Relaxed crystal structures

Na4P4O8N4H4·2H2O (C2/c), relaxed in r2SCAN:
{"group": "C2/c", "cell": {"a": 22.198, "b": 5.136, "c": 15.615, "beta": 134.17}, "sites": [["Na", "8f", 0.0962, 0.1569, 0.1051], ["Na", "8f", 0.2454, 0.4264, 0.0949], ["P", "8f", 0.0544, 0.3363, 0.4224], ["P", "8f", 0.1191, 0.4615, 0.312], ["O", "8f", 0.0226, 0.0859, 0.4287], ["O", "8f", 0.1163, 0.4935, 0.5359], ["O", "8f", 0.1542, 0.29, 0.8828], ["O", "8f", 0.1718, 0.3118, 0.3009], ["O", "8f", 0.2069, 0.1441, 0.7135], ["N", "8f", 0.0257, 0.4619, 0.6755], ["N", "8f", 0.0989, 0.2566, 0.3725], ["H", "8f", 0.0128, 0.2686, 0.6555], ["H", "8f", 0.1062, 0.0626, 0.3676], ["H", "8f", 0.1734, 0.2872, 0.6561], ["H", "8f", 0.2497, 0.1164, 0.7122]]}

PON (I212121), relaxed in r2SCAN:
{"group": "I2_12_12_1", "cell": {"a": 4.446, "b": 4.773, "c": 7.025}, "sites": [["P", "4c", 0, 0.25, 0.1391], ["N", "4a", 0.8555, 0, 0.25], ["O", "4b", 0.25, 0.1247, 0]]}

PON (P32), relaxed in r2SCAN:
{"group": "P3_2", "cell": {"a": 4.713, "c": 5.229}, "sites": [["P", "3a", 0.4721, 0.0132, 0], ["N", "3a", 0.3867, 0.2666, 0.1167], ["O", "3a", 0.1399, 0.7143, 0.899]]}

PON (Cc), relaxed in r2SCAN:
{"group": "Cc", "cell": {"a": 7.011, "b": 6.572, "c": 4.973, "beta": 138.91}, "sites": [["P", "4a", 0, 0.8899, 0], ["N", "4a", 0.0595, 0.0701, 0.8674], ["O", "4a", 0.1758, 0.6891, 0.1041]]}

P2O5 (Fdd2), relaxed in r2SCAN:
{"group": "Fdd2", "cell": {"a": 16.368, "b": 8.138, "c": 5.321}, "sites": [["P", "16b", 0.0753, 0.0802, 0.847], ["O", "8a", 0, 0, -0.0099], ["O", "16b", 0.1137, 0.179, 0.0716], ["O", "16b", 0.0562, 0.1658, 0.6158]]}

PON (P-4), relaxed in r2SCAN:
{"group": "P-4", "cell": {"a": 4.631, "c": 6.99}, "sites": [["P", "1a", 0, 0, 0], ["P", "1d", 0.5, 0.5, 0.5], ["P", "2g", 0, 0.5, 0.2298], ["N", "4h", 0.149, 0.2401, 0.1355], ["O", "4h", 0.7548, 0.3762, 0.3847]]}

PON (P2221), relaxed in r2SCAN:
{"group": "P222_1", "cell": {"a": 4.641, "b": 4.662, "c": 7.002}, "sites": [["P", "4e", 0.7656, 0.7457, 0.8752], ["N", "2a", 0.8719, 0, 0], ["N", "2c", 0, 0.4057, 0.25], ["O", "2b", 0.6132, 0.5, 0], ["O", "2d", 0.5, 0.1451, 0.25]]}

PON (I-4m2), relaxed in r2SCAN:
{"group": "I-4m2", "cell": {"a": 8.192, "c": 4.823}, "sites": [["P", "8g", 0.1825, 0.1825, 0], ["N", "8h", 0.3013, 0.8013, 0.25], ["O", "8i", 0.1933, 0, 0.8824]]}

PON (P212121), no spin, relaxed in r2SCAN:
{"group": "P2_12_12_1", "cell": {"a": 4.523, "b": 4.937, "c": 6.552}, "sites": [["P", "4a", 0.5573, 0.3118, 0.14], ["N", "4a", 0.475, 0.1219, 0.3203], ["O", "4a", 0.3909, 0.2394, 0.9313]]}

P4O6 (I-43m), relaxed in r2SCAN:
{"group": "I-43m", "cell": {"a": 7.481}, "sites": [["P", "8c", 0.139, 0.139, 0.139], ["O", "12e", 0.2385, 0, 0]]}

PON (C2/c), relaxed in r2SCAN:
{"group": "C2/c", "cell": {"a": 6.994, "b": 12.073, "c": 6.853, "beta": 121.41}, "sites": [["P", "8f", 0.1379, 0.1123, 0.0672], ["P", "8f", 0.5058, 0.1623, 0.534], ["O", "4a", 0, 0, 0], ["O", "4e", 0.5, 0.1152, 0.75], ["N", "8f", 0.2873, 0.1126, 0.9622], ["O", "8f", 0.2865, 0.1009, 0.3386], ["N", "8f", 0.0333, 0.2099, 0.4935]]}

PON (I212121), relaxed in PBEsol:
{"group": "I2_12_12_1", "cell": {"a": 4.475, "b": 4.8, "c": 7.036}, "sites": [["P", "4c", 0, 0.25, 0.1392], ["N", "4a", 0.8556, 0, 0.25], ["O", "4b", 0.25, 0.1241, 0]]}
